Relaxed crystal structures

CdAlAsS (R3m), relaxed in r2SCAN+rVV10:
{"group": "R3m", "cell": {"a": 4.042, "c": 20.018}, "sites": [["Cd", "3a", 0, 0, 0], ["Al", "3a", 0, 0, 0.4998], ["As", "3a", 0, 0, 0.8707], ["S", "3a", 0, 0, 0.3856]]}

CdAl4As4S (Cm), relaxed in r2SCAN+rVV10:
{"group": "Cm", "cell": {"a": 13.304, "b": 4.012, "c": 9.853, "beta": 118.9}, "sites": [["Cd", "2a", 0, 0, 0], ["Al", "2a", 0.1999, 0, 0.7982], ["Al", "2a", 0.4049, 0, 0.5953], ["Al", "2a", 0.6079, 0, 0.4055], ["Al", "2a", 0.8025, 0, 0.2026], ["S", "2a", 0.6197, 0, 0.1784], ["As", "2a", 0.7901, 0, 0.9498], ["As", "2a", 0.001, 0, 0.7382], ["As", "2a", 0.2064, 0, 0.5513], ["As", "2a", 0.4048, 0, 0.3448]]}

InGaAsP (Cc), relaxed in r2SCAN+rVV10:
{"group": "Cc", "cell": {"a": 8.166, "b": 8.164, "c": 7.046, "beta": 125.75}, "sites": [["Ga", "4a", 0, 0.1315, 0], ["In", "4a", 0.0114, 0.3797, 0.5001], ["As", "4a", 0.1167, 0.1117, 0.7501], ["P", "4a", 0.1432, 0.3618, 0.25]]}
